Relaxed crystal structures

Ag24OsP7Te32 (P1), relaxed in r2SCAN+rVV10:
{"group": "P1", "cell": {"a": 13.541, "b": 13.459, "c": 13.358, "alpha": 115.59, "beta": 101.11, "gamma": 111.76}, "sites": [["Ag", "1a", 0.4253, 0.9257, 0.5004], ["Ag", "1a", 0.2895, 0.7724, 0.0122], ["Ag", "1a", 0.7144, 0.0645, 0.1367], ["Ag", "1a", 0.4817, 0.0714, 0.3741], ["Ag", "1a", 0.4503, 0.0568, 0.8705], ["Ag", "1a", 0.2675, 0.1344, 0.1165], ["Ag", "1a", 0.8862, 0.9175, 0.0357], ["Ag", "1a", 0.8244, 0.8761, 0.5556], ["Ag", "1a", 0.2132, 0.0862, 0.5973], ["Ag", "1a", -0.012, 0.1234, 0.8415], ["Ag", "1a", 0.902, 0.0617, 0.3016], ["Ag", "1a", 0.8014, 0.1086, 0.6621], ["Ag", "1a", 0.8804, 0.4358, 0.5568], ["Ag", "1a", 0.8386, 0.3917, 0.0675], ["Ag", "1a", 0.2272, 0.5939, 0.0997], ["Ag", "1a", -0.0055, 0.6172, 0.3464], ["Ag", "1a", 0.906, 0.5608, 0.8148], ["Ag", "1a", 0.8039, 0.6182, 0.1723], ["Ag", "1a", 0.4223, 0.4213, -0.0042], ["Ag", "1a", 0.2887, 0.2792, 0.5048], ["Ag", "1a", 0.7208, 0.5457, 0.632], ["Ag", "1a", 0.4883, 0.5871, 0.8724], ["Ag", "1a", 0.4593, 0.5637, 0.3795], ["Ag", "1a", 0.2559, 0.6214, 0.6066], ["Os", "1a", 0.0954, 0.8458, 0.7686], ["P", "1a", 0.6383, 0.3797, 0.2571], ["P", "1a", 0.5716, 0.8128, 0.2536], ["P", "1a", 0.1409, 0.3853, 0.7488], ["P", "1a", 0.5665, 0.3141, 0.7534], ["P", "1a", 0.1405, 0.887, 0.2513], ["P", "1a", 0.0777, 0.3232, 0.2489], ["P", "1a", 0.6355, 0.8815, 0.7605], ["Te", "1a", 0.411, 0.214, 0.8066], ["Te", "1a", 0.2905, 0.5978, 0.8052], ["Te", "1a", 0.0612, 0.6466, 0.5872], ["Te", "1a", 0.655, 0.2243, 0.081], ["Te", "1a", 0.522, 0.9372, 0.1816], ["Te", "1a", 0.6527, 0.8384, 0.9254], ["Te", "1a", 0.2863, 0.9451, 0.9423], ["Te", "1a", 0.4398, 0.8566, 0.6774], ["Te", "1a", 0.9257, 0.2804, 0.3288], ["Te", "1a", 0.7952, 0.613, 0.3695], ["Te", "1a", 0.6122, 0.6615, 0.1016], ["Te", "1a", 0.0958, 0.1963, 0.5512], ["Te", "1a", 0.0575, 0.9731, 0.6887], ["Te", "1a", 0.1893, 0.862, 0.425], ["Te", "1a", 0.7724, 0.9729, 0.4232], ["Te", "1a", 0.9413, 0.8602, 0.2081], ["Te", "1a", 0.9273, 0.7721, 0.8227], ["Te", "1a", 0.7845, 0.1121, 0.8615], ["Te", "1a", 0.6152, 0.1679, 0.6066], ["Te", "1a", 0.0948, 0.6925, 0.0558], ["Te", "1a", 0.0678, 0.4752, 0.191], ["Te", "1a", 0.1897, 0.3626, 0.9241], ["Te", "1a", 0.7653, 0.4762, 0.9281], ["Te", "1a", 0.9411, 0.3562, 0.7084], ["Te", "1a", 0.4195, 0.719, 0.3135], ["Te", "1a", 0.2937, 0.0959, 0.3066], ["Te", "1a", 0.0624, 0.1376, 0.0707], ["Te", "1a", 0.6585, 0.72, 0.5944], ["Te", "1a", 0.5207, 0.4394, 0.6793], ["Te", "1a", 0.6469, 0.3206, 0.4109], ["Te", "1a", 0.2724, 0.4408, 0.4232], ["Te", "1a", 0.447, 0.366, 0.1824]]}

Ag3PTe4 (P21), no spin, relaxed in r2SCAN+rVV10:
{"group": "P2_1", "cell": {"a": 11.31, "b": 7.125, "c": 11.555, "beta": 97.13}, "sites": [["Ag", "2a", 0.087, 0, 0.0937], ["Ag", "2a", 0.1747, 0.4862, 0.6365], ["Ag", "2a", 0.2233, 0.1322, 0.4786], ["Ag", "2a", 0.327, 0.5185, 0.0691], ["Ag", "2a", 0.3477, 0.5002, 0.4526], ["Ag", "2a", 0.3997, 0.9835, 0.87], ["P", "2a", 0.0246, 0.5174, 0.2783], ["P", "2a", 0.4636, 0.0169, 0.2131], ["Te", "2a", 0.0398, 0.1676, 0.2961], ["Te", "2a", 0.0824, 0.6163, 0.0858], ["Te", "2a", 0.1454, 0.7026, 0.4336], ["Te", "2a", 0.1875, 0.1132, 0.7086], ["Te", "2a", 0.3107, 0.1305, 0.0591], ["Te", "2a", 0.3376, 0.6149, 0.8347], ["Te", "2a", 0.4507, 0.1561, 0.4102], ["Te", "2a", 0.4607, 0.6747, 0.2614]]}

Ag24PtP7Te32 (P1), relaxed in r2SCAN+rVV10:
{"group": "P1", "cell": {"a": 13.598, "b": 13.314, "c": 13.347, "alpha": 114.68, "beta": 101.59, "gamma": 112.33}, "sites": [["Ag", "1a", 0.4253, 0.9257, 0.5004], ["Ag", "1a", 0.2861, 0.7816, 0.0102], ["Ag", "1a", 0.7273, 0.0688, 0.1431], ["Ag", "1a", 0.4911, 0.0808, 0.3764], ["Ag", "1a", 0.4428, 0.0481, 0.8755], ["Ag", "1a", 0.2666, 0.122, 0.1117], ["Ag", "1a", 0.8832, 0.9358, 0.0615], ["Ag", "1a", 0.8285, 0.8878, 0.561], ["Ag", "1a", 0.2133, 0.0764, 0.6095], ["Ag", "1a", -0.0085, 0.1132, 0.8426], ["Ag", "1a", 0.9106, 0.0741, 0.3208], ["Ag", "1a", 0.8179, 0.1333, 0.6783], ["Ag", "1a", 0.9061, 0.4948, 0.567], ["Ag", "1a", 0.8329, 0.3847, 0.0598], ["Ag", "1a", 0.2313, 0.5961, 0.0942], ["Ag", "1a", -0.0154, 0.6075, 0.3266], ["Ag", "1a", 0.9428, 0.5895, 0.8183], ["Ag", "1a", 0.8004, 0.6102, 0.1581], ["Ag", "1a", 0.4258, 0.4246, -0.0034], ["Ag", "1a", 0.2895, 0.2803, 0.5106], ["Ag", "1a", 0.731, 0.557, 0.6382], ["Ag", "1a", 0.4917, 0.5833, 0.8742], ["Ag", "1a", 0.4628, 0.5642, 0.3742], ["Ag", "1a", 0.276, 0.618, 0.6132], ["Pt", "1a", 0.0496, 0.784, 0.7364], ["P", "1a", 0.6406, 0.383, 0.257], ["P", "1a", 0.5712, 0.8191, 0.2547], ["P", "1a", 0.1454, 0.3885, 0.7508], ["P", "1a", 0.5717, 0.3177, 0.7548], ["P", "1a", 0.1465, 0.8963, 0.2584], ["P", "1a", 0.0811, 0.3281, 0.2512], ["P", "1a", 0.6422, 0.8897, 0.7633], ["Te", "1a", 0.4196, 0.2179, 0.814], ["Te", "1a", 0.2994, 0.6046, 0.8141], ["Te", "1a", 0.1, 0.6654, 0.5654], ["Te", "1a", 0.6516, 0.2211, 0.0835], ["Te", "1a", 0.5217, 0.9434, 0.179], ["Te", "1a", 0.6505, 0.8418, 0.9261], ["Te", "1a", 0.2574, 0.9293, 0.919], ["Te", "1a", 0.4459, 0.8628, 0.6819], ["Te", "1a", 0.9336, 0.29, 0.3359], ["Te", "1a", 0.7957, 0.6166, 0.3627], ["Te", "1a", 0.6168, 0.6708, 0.1081], ["Te", "1a", 0.1006, 0.1912, 0.5602], ["Te", "1a", 0.0503, 0.9556, 0.6895], ["Te", "1a", 0.1905, 0.8599, 0.4263], ["Te", "1a", 0.7691, 0.9844, 0.4303], ["Te", "1a", 0.9487, 0.871, 0.225], ["Te", "1a", 0.9133, 0.7867, 0.8429], ["Te", "1a", 0.7989, 0.123, 0.8716], ["Te", "1a", 0.6182, 0.1699, 0.6095], ["Te", "1a", 0.0961, 0.6969, 0.0641], ["Te", "1a", 0.0667, 0.4732, 0.1823], ["Te", "1a", 0.1904, 0.3614, 0.924], ["Te", "1a", 0.7757, 0.4803, 0.9225], ["Te", "1a", 0.9496, 0.3691, 0.6951], ["Te", "1a", 0.4184, 0.7209, 0.3125], ["Te", "1a", 0.3024, 0.1066, 0.3141], ["Te", "1a", 0.0685, 0.1404, 0.0782], ["Te", "1a", 0.6579, 0.7247, 0.5942], ["Te", "1a", 0.5249, 0.4441, 0.68], ["Te", "1a", 0.6645, 0.3357, 0.4217], ["Te", "1a", 0.2784, 0.4388, 0.4203], ["Te", "1a", 0.4468, 0.3621, 0.1806]]}

Ag24FeP7Te32 (P1), relaxed in r2SCAN+rVV10:
{"group": "P1", "cell": {"a": 13.333, "b": 13.493, "c": 13.688, "alpha": 116.53, "beta": 101.07, "gamma": 111.77}, "sites": [["Ag", "1a", 0.4253, 0.9257, 0.5004], ["Ag", "1a", 0.3423, 0.911, 0.0802], ["Ag", "1a", 0.7404, 0.0641, 0.1574], ["Ag", "1a", 0.4561, 0.1608, 0.3282], ["Ag", "1a", 0.4675, 0.0773, 0.861], ["Ag", "1a", 0.2751, 0.1191, 0.1252], ["Ag", "1a", 0.8814, 0.914, 0.0272], ["Ag", "1a", 0.7672, 0.7748, 0.4889], ["Ag", "1a", 0.1732, 0.0525, 0.6001], ["Ag", "1a", 0.0107, 0.1268, 0.8534], ["Ag", "1a", 0.9249, 0.0614, 0.3387], ["Ag", "1a", 0.7019, 0.0763, 0.5851], ["Ag", "1a", 0.9492, 0.5393, 0.6533], ["Ag", "1a", 0.7789, 0.2801, -0.0082], ["Ag", "1a", 0.1902, 0.5614, 0.1038], ["Ag", "1a", 0.0067, 0.6172, 0.3466], ["Ag", "1a", 0.9285, 0.5526, 0.8617], ["Ag", "1a", 0.7011, 0.586, 0.0926], ["Ag", "1a", 0.4284, 0.4263, -0.0021], ["Ag", "1a", 0.331, 0.3882, 0.5539], ["Ag", "1a", 0.7386, 0.5624, 0.6313], ["Ag", "1a", 0.4485, 0.6194, 0.806], ["Ag", "1a", 0.4966, 0.5918, 0.3608], ["Ag", "1a", 0.2747, 0.6045, 0.6159], ["Fe", "1a", 0.0682, 0.8151, 0.7392], ["P", "1a", 0.6383, 0.3849, 0.237], ["P", "1a", 0.5654, 0.8196, 0.2476], ["P", "1a", 0.1244, 0.3827, 0.7405], ["P", "1a", 0.5601, 0.3119, 0.7433], ["P", "1a", 0.1244, 0.8852, 0.2453], ["P", "1a", 0.0738, 0.3159, 0.2397], ["P", "1a", 0.6359, 0.8928, 0.7466], ["Te", "1a", 0.4006, 0.2148, 0.7951], ["Te", "1a", 0.2475, 0.6161, 0.817], ["Te", "1a", 0.0851, 0.654, 0.5661], ["Te", "1a", 0.6339, 0.1889, 0.0837], ["Te", "1a", 0.5626, 0.9999, 0.2406], ["Te", "1a", 0.6547, 0.866, 0.9182], ["Te", "1a", 0.2772, 0.9585, 0.9116], ["Te", "1a", 0.4332, 0.8576, 0.6671], ["Te", "1a", 0.9479, 0.2765, 0.3444], ["Te", "1a", 0.7902, 0.6013, 0.2992], ["Te", "1a", 0.5573, 0.6723, 0.0489], ["Te", "1a", 0.139, 0.2249, 0.5658], ["Te", "1a", 0.0077, 0.933, 0.6635], ["Te", "1a", 0.1792, 0.8609, 0.4146], ["Te", "1a", 0.7645, 0.9386, 0.4178], ["Te", "1a", 0.9128, 0.8343, 0.1788], ["Te", "1a", 0.9411, 0.7565, 0.8413], ["Te", "1a", 0.7891, 0.1013, 0.797], ["Te", "1a", 0.5596, 0.168, 0.5477], ["Te", "1a", 0.1459, 0.7308, 0.0726], ["Te", "1a", 0.0217, 0.4366, 0.1636], ["Te", "1a", 0.1827, 0.3634, 0.9129], ["Te", "1a", 0.7555, 0.4381, 0.9232], ["Te", "1a", 0.9137, 0.3339, 0.6741], ["Te", "1a", 0.4097, 0.7204, 0.3017], ["Te", "1a", 0.2412, 0.1201, 0.3207], ["Te", "1a", 0.0622, 0.1321, 0.0612], ["Te", "1a", 0.6296, 0.6932, 0.5935], ["Te", "1a", 0.5578, 0.4819, 0.7142], ["Te", "1a", 0.6806, 0.3611, 0.4078], ["Te", "1a", 0.2873, 0.4633, 0.4008], ["Te", "1a", 0.4393, 0.3604, 0.1668]]}

Ag24OsP7Te32 (P1), relaxed in r2SCAN+rVV10:
{"group": "P1", "cell": {"a": 13.693, "b": 13.401, "c": 13.35, "alpha": 115.35, "beta": 101.06, "gamma": 112.68}, "sites": [["Ag", "1a", 0.4253, 0.9257, 0.5004], ["Ag", "1a", 0.2811, 0.7722, 0.0075], ["Ag", "1a", 0.7255, 0.0619, 0.1383], ["Ag", "1a", 0.4872, 0.0731, 0.3751], ["Ag", "1a", 0.4555, 0.0547, 0.8762], ["Ag", "1a", 0.2717, 0.1292, 0.1192], ["Ag", "1a", 0.8854, 0.9227, 0.0495], ["Ag", "1a", 0.8351, 0.9305, 0.5832], ["Ag", "1a", 0.2188, 0.0813, 0.6117], ["Ag", "1a", -0.0035, 0.1287, 0.8499], ["Ag", "1a", 0.9031, 0.0654, 0.3221], ["Ag", "1a", 0.8356, 0.1775, 0.7177], ["Ag", "1a", 0.8803, 0.5445, 0.5844], ["Ag", "1a", 0.8322, 0.385, 0.0547], ["Ag", "1a", 0.2274, 0.5942, 0.0969], ["Ag", "1a", -0.0127, 0.6045, 0.327], ["Ag", "1a", 1.0418, 0.64, 0.8297], ["Ag", "1a", 0.8005, 0.6033, 0.1551], ["Ag", "1a", 0.4337, 0.4316, 0.004], ["Ag", "1a", 0.2885, 0.2796, 0.5027], ["Ag", "1a", 0.6826, 0.55, 0.6197], ["Ag", "1a", 0.4951, 0.5866, 0.8901], ["Ag", "1a", 0.4611, 0.5654, 0.3755], ["Ag", "1a", 0.2713, 0.6171, 0.6128], ["Os", "1a", 0.0692, 0.8157, 0.7512], ["P", "1a", 0.6411, 0.3827, 0.2581], ["P", "1a", 0.5725, 0.8258, 0.2592], ["P", "1a", 0.15, 0.3841, 0.747], ["P", "1a", 0.5726, 0.3153, 0.7565], ["P", "1a", 0.1433, 0.8929, 0.2609], ["P", "1a", 0.0778, 0.317, 0.2447], ["P", "1a", 0.6406, 0.8868, 0.7623], ["Te", "1a", 0.4215, 0.2192, 0.818], ["Te", "1a", 0.305, 0.6028, 0.8135], ["Te", "1a", 0.091, 0.6608, 0.5739], ["Te", "1a", 0.6584, 0.2238, 0.0878], ["Te", "1a", 0.5183, 0.9397, 0.1747], ["Te", "1a", 0.6538, 0.8342, 0.9216], ["Te", "1a", 0.2702, 0.9372, 0.9258], ["Te", "1a", 0.4456, 0.8599, 0.68], ["Te", "1a", 0.934, 0.2812, 0.3321], ["Te", "1a", 0.7972, 0.6148, 0.3619], ["Te", "1a", 0.6267, 0.6808, 0.1219], ["Te", "1a", 0.1033, 0.1878, 0.5546], ["Te", "1a", 0.0507, 0.9647, 0.6901], ["Te", "1a", 0.1906, 0.8588, 0.4288], ["Te", "1a", 0.7603, 1.0103, 0.4438], ["Te", "1a", 0.9451, 0.8665, 0.2214], ["Te", "1a", 0.9075, 0.7522, 0.8214], ["Te", "1a", 0.8004, 0.1234, 0.8843], ["Te", "1a", 0.6199, 0.1692, 0.6092], ["Te", "1a", 0.0891, 0.6881, 0.0659], ["Te", "1a", 0.0631, 0.4624, 0.1777], ["Te", "1a", 0.1983, 0.3658, 0.9252], ["Te", "1a", 0.7775, 0.4819, 0.9194], ["Te", "1a", 0.9639, 0.378, 0.6965], ["Te", "1a", 0.4179, 0.7201, 0.311], ["Te", "1a", 0.3021, 0.0998, 0.3125], ["Te", "1a", 0.0671, 0.1301, 0.0703], ["Te", "1a", 0.6645, 0.737, 0.5883], ["Te", "1a", 0.5147, 0.4386, 0.6868], ["Te", "1a", 0.6583, 0.3347, 0.4207], ["Te", "1a", 0.275, 0.4377, 0.4174], ["Te", "1a", 0.4497, 0.3645, 0.1824]]}

Ag24TcP7Te32 (P1), relaxed in r2SCAN+rVV10:
{"group": "P1", "cell": {"a": 13.348, "b": 13.438, "c": 13.602, "alpha": 116.02, "beta": 100.87, "gamma": 111.61}, "sites": [["Ag", "1a", 0.4253, 0.9257, 0.5004], ["Ag", "1a", 0.3485, 0.9089, 0.0718], ["Ag", "1a", 0.7726, 0.0609, 0.1492], ["Ag", "1a", 0.4699, 0.1346, 0.3277], ["Ag", "1a", 0.4999, 0.0996, 0.8779], ["Ag", "1a", 0.2984, 0.1368, 0.142], ["Ag", "1a", 0.8841, 0.9142, 0.0142], ["Ag", "1a", 0.7734, 0.7754, 0.4838], ["Ag", "1a", 0.1999, 0.067, 0.6091], ["Ag", "1a", 0.0267, 0.1366, 0.8682], ["Ag", "1a", 0.9421, 0.0629, 0.3548], ["Ag", "1a", 0.7411, 0.1096, 0.6063], ["Ag", "1a", 0.8864, 0.4266, 0.5126], ["Ag", "1a", 0.7825, 0.2839, -0.008], ["Ag", "1a", 0.1974, 0.57, 0.1085], ["Ag", "1a", 0.019, 0.6242, 0.3617], ["Ag", "1a", 0.9439, 0.5639, 0.8633], ["Ag", "1a", 0.7182, 0.5968, 0.0936], ["Ag", "1a", 0.4335, 0.4358, -0.0036], ["Ag", "1a", 0.3408, 0.3951, 0.5507], ["Ag", "1a", 0.8476, 0.6465, 0.5811], ["Ag", "1a", 0.4592, 0.6029, 0.8045], ["Ag", "1a", 0.5076, 0.6034, 0.3717], ["Ag", "1a", 0.2897, 0.6206, 0.6249], ["Tc", "1a", 0.0842, 0.8478, 0.7562], ["P", "1a", 0.6419, 0.3916, 0.2391], ["P", "1a", 0.5748, 0.8311, 0.2523], ["P", "1a", 0.1342, 0.3922, 0.7417], ["P", "1a", 0.572, 0.3218, 0.7442], ["P", "1a", 0.1342, 0.8923, 0.2472], ["P", "1a", 0.0851, 0.3279, 0.2435], ["P", "1a", 0.6418, 0.8945, 0.7446], ["Te", "1a", 0.4191, 0.2274, 0.8051], ["Te", "1a", 0.2685, 0.6231, 0.823], ["Te", "1a", 0.0849, 0.6617, 0.5855], ["Te", "1a", 0.6535, 0.2024, 0.1034], ["Te", "1a", 0.5746, 1.0002, 0.2188], ["Te", "1a", 0.6543, 0.8632, 0.9141], ["Te", "1a", 0.2952, 0.9842, 0.9209], ["Te", "1a", 0.4437, 0.8718, 0.6766], ["Te", "1a", 0.9604, 0.2738, 0.3476], ["Te", "1a", 0.7996, 0.6039, 0.2979], ["Te", "1a", 0.572, 0.6825, 0.0567], ["Te", "1a", 0.155, 0.2349, 0.5723], ["Te", "1a", 0.0159, 0.9525, 0.6623], ["Te", "1a", 0.1833, 0.8633, 0.4155], ["Te", "1a", 0.7708, 0.9468, 0.4229], ["Te", "1a", 0.9249, 0.8441, 0.1774], ["Te", "1a", 0.9386, 0.7545, 0.8306], ["Te", "1a", 0.801, 0.1048, 0.8058], ["Te", "1a", 0.5718, 0.1667, 0.5556], ["Te", "1a", 0.1549, 0.7394, 0.0727], ["Te", "1a", 0.0263, 0.4459, 0.1682], ["Te", "1a", 0.187, 0.3712, 0.9151], ["Te", "1a", 0.7665, 0.4451, 0.9213], ["Te", "1a", 0.9272, 0.3532, 0.6739], ["Te", "1a", 0.4179, 0.7281, 0.3036], ["Te", "1a", 0.2653, 0.1262, 0.3323], ["Te", "1a", 0.0787, 0.1414, 0.0752], ["Te", "1a", 0.6444, 0.6976, 0.6006], ["Te", "1a", 0.5709, 0.4826, 0.6983], ["Te", "1a", 0.6602, 0.3917, 0.4248], ["Te", "1a", 0.2944, 0.4803, 0.4057], ["Te", "1a", 0.4465, 0.3739, 0.1698]]}

Ag24PdP7Te32 (P1), relaxed in r2SCAN+rVV10:
{"group": "P1", "cell": {"a": 13.602, "b": 13.315, "c": 13.322, "alpha": 114.6, "beta": 101.62, "gamma": 112.35}, "sites": [["Ag", "1a", 0.4253, 0.9257, 0.5004], ["Ag", "1a", 0.2855, 0.7811, 0.0082], ["Ag", "1a", 0.7258, 0.0687, 0.1415], ["Ag", "1a", 0.4916, 0.082, 0.3754], ["Ag", "1a", 0.4422, 0.0485, 0.8748], ["Ag", "1a", 0.2668, 0.1206, 0.1095], ["Ag", "1a", 0.8831, 0.9335, 0.0603], ["Ag", "1a", 0.8278, 0.8889, 0.56], ["Ag", "1a", 0.2106, 0.075, 0.6086], ["Ag", "1a", -0.0079, 0.1139, 0.8427], ["Ag", "1a", 0.9094, 0.0735, 0.3187], ["Ag", "1a", 0.8176, 0.1332, 0.6781], ["Ag", "1a", 0.9088, 0.4875, 0.5636], ["Ag", "1a", 0.8329, 0.3854, 0.0586], ["Ag", "1a", 0.2309, 0.5965, 0.0926], ["Ag", "1a", -0.0158, 0.606, 0.3253], ["Ag", "1a", 0.9408, 0.5906, 0.8163], ["Ag", "1a", 0.8001, 0.6105, 0.1577], ["Ag", "1a", 0.4268, 0.4247, -0.0039], ["Ag", "1a", 0.2894, 0.2796, 0.5101], ["Ag", "1a", 0.7347, 0.5592, 0.6376], ["Ag", "1a", 0.4913, 0.5824, 0.8721], ["Ag", "1a", 0.4625, 0.5642, 0.3729], ["Ag", "1a", 0.2749, 0.6173, 0.6103], ["Pd", "1a", 0.0468, 0.7808, 0.7336], ["P", "1a", 0.6411, 0.3831, 0.2566], ["P", "1a", 0.5706, 0.8192, 0.2534], ["P", "1a", 0.1457, 0.3888, 0.7505], ["P", "1a", 0.5713, 0.3179, 0.7534], ["P", "1a", 0.1466, 0.8959, 0.258], ["P", "1a", 0.0814, 0.3283, 0.2501], ["P", "1a", 0.6426, 0.8897, 0.7629], ["Te", "1a", 0.419, 0.2178, 0.8123], ["Te", "1a", 0.2992, 0.6042, 0.8124], ["Te", "1a", 0.0993, 0.6644, 0.5639], ["Te", "1a", 0.6518, 0.2218, 0.0823], ["Te", "1a", 0.5207, 0.9432, 0.1774], ["Te", "1a", 0.6508, 0.8414, 0.9259], ["Te", "1a", 0.2566, 0.9279, 0.9164], ["Te", "1a", 0.4464, 0.8628, 0.6821], ["Te", "1a", 0.933, 0.2896, 0.334], ["Te", "1a", 0.7963, 0.6166, 0.3627], ["Te", "1a", 0.6168, 0.6712, 0.1072], ["Te", "1a", 0.0999, 0.1915, 0.5592], ["Te", "1a", 0.0484, 0.9547, 0.6883], ["Te", "1a", 0.1905, 0.8595, 0.4262], ["Te", "1a", 0.7683, 0.9856, 0.4294], ["Te", "1a", 0.9493, 0.8715, 0.2263], ["Te", "1a", 0.9136, 0.7897, 0.8431], ["Te", "1a", 0.7993, 0.1232, 0.8721], ["Te", "1a", 0.618, 0.1696, 0.6088], ["Te", "1a", 0.0956, 0.6972, 0.0624], ["Te", "1a", 0.0665, 0.4729, 0.1804], ["Te", "1a", 0.1916, 0.3619, 0.9241], ["Te", "1a", 0.775, 0.481, 0.9216], ["Te", "1a", 0.9501, 0.3705, 0.6981], ["Te", "1a", 0.418, 0.7212, 0.3116], ["Te", "1a", 0.3019, 0.1062, 0.3131], ["Te", "1a", 0.0689, 0.1401, 0.0784], ["Te", "1a", 0.6577, 0.7249, 0.5931], ["Te", "1a", 0.5253, 0.4442, 0.6779], ["Te", "1a", 0.666, 0.3362, 0.4218], ["Te", "1a", 0.2786, 0.438, 0.4192], ["Te", "1a", 0.4471, 0.3619, 0.1801]]}

Ag24IrP7Te32 (P1), relaxed in r2SCAN+rVV10:
{"group": "P1", "cell": {"a": 13.335, "b": 13.551, "c": 13.58, "alpha": 116.69, "beta": 100.96, "gamma": 111.55}, "sites": [["Ag", "1a", 0.4253, 0.9257, 0.5004], ["Ag", "1a", 0.3256, 0.8817, 0.0578], ["Ag", "1a", 0.7597, 0.0607, 0.1586], ["Ag", "1a", 0.4522, 0.1208, 0.3118], ["Ag", "1a", 0.4924, 0.0887, 0.874], ["Ag", "1a", 0.2803, 0.1116, 0.1263], ["Ag", "1a", 0.8845, 0.9195, 0.0313], ["Ag", "1a", 0.7611, 0.7732, 0.4816], ["Ag", "1a", 0.1849, 0.0574, 0.6071], ["Ag", "1a", 0.0159, 0.1335, 0.8647], ["Ag", "1a", 0.9302, 0.0627, 0.346], ["Ag", "1a", 0.6996, 0.0735, 0.5891], ["Ag", "1a", 0.8771, 0.4426, 0.5576], ["Ag", "1a", 0.7728, 0.278, -0.0072], ["Ag", "1a", 0.1868, 0.5607, 0.1069], ["Ag", "1a", 0.012, 0.6218, 0.3624], ["Ag", "1a", 0.9188, 0.547, 0.8297], ["Ag", "1a", 0.7082, 0.5842, 0.0927], ["Ag", "1a", 0.4272, 0.4233, -0.0017], ["Ag", "1a", 0.3285, 0.3921, 0.5535], ["Ag", "1a", 0.7513, 0.5745, 0.6738], ["Ag", "1a", 0.4444, 0.6242, 0.8105], ["Ag", "1a", 0.4943, 0.5911, 0.3642], ["Ag", "1a", 0.27, 0.6181, 0.6219], ["Ir", "1a", 0.0789, 0.8438, 0.7454], ["P", "1a", 0.6351, 0.3877, 0.2444], ["P", "1a", 0.5619, 0.8147, 0.2424], ["P", "1a", 0.1228, 0.3803, 0.7398], ["P", "1a", 0.5623, 0.3126, 0.747], ["P", "1a", 0.1229, 0.8815, 0.245], ["P", "1a", 0.0765, 0.3231, 0.2459], ["P", "1a", 0.6372, 0.887, 0.7434], ["Te", "1a", 0.4083, 0.2131, 0.8024], ["Te", "1a", 0.2411, 0.6143, 0.8176], ["Te", "1a", 0.0622, 0.6436, 0.579], ["Te", "1a", 0.6437, 0.1963, 0.1035], ["Te", "1a", 0.555, 0.9795, 0.2088], ["Te", "1a", 0.6548, 0.8611, 0.9161], ["Te", "1a", 0.287, 0.9634, 0.9095], ["Te", "1a", 0.4385, 0.8622, 0.6714], ["Te", "1a", 0.9538, 0.2801, 0.3548], ["Te", "1a", 0.7904, 0.5983, 0.3017], ["Te", "1a", 0.5581, 0.6638, 0.046], ["Te", "1a", 0.1453, 0.2246, 0.5684], ["Te", "1a", 0.003, 0.9438, 0.6585], ["Te", "1a", 0.1789, 0.858, 0.4158], ["Te", "1a", 0.7599, 0.9388, 0.4157], ["Te", "1a", 0.9127, 0.8347, 0.1796], ["Te", "1a", 0.9654, 0.7775, 0.8544], ["Te", "1a", 0.7898, 0.0986, 0.8018], ["Te", "1a", 0.561, 0.167, 0.5503], ["Te", "1a", 0.1328, 0.7192, 0.0652], ["Te", "1a", 0.0186, 0.4398, 0.1693], ["Te", "1a", 0.1831, 0.3648, 0.9161], ["Te", "1a", 0.7619, 0.438, 0.9192], ["Te", "1a", 0.9091, 0.3217, 0.6685], ["Te", "1a", 0.4093, 0.7197, 0.3014], ["Te", "1a", 0.2493, 0.1129, 0.3237], ["Te", "1a", 0.069, 0.1383, 0.0729], ["Te", "1a", 0.6389, 0.6915, 0.5959], ["Te", "1a", 0.5508, 0.4791, 0.7181], ["Te", "1a", 0.6479, 0.3719, 0.4225], ["Te", "1a", 0.2876, 0.4753, 0.409], ["Te", "1a", 0.4349, 0.3582, 0.1673]]}
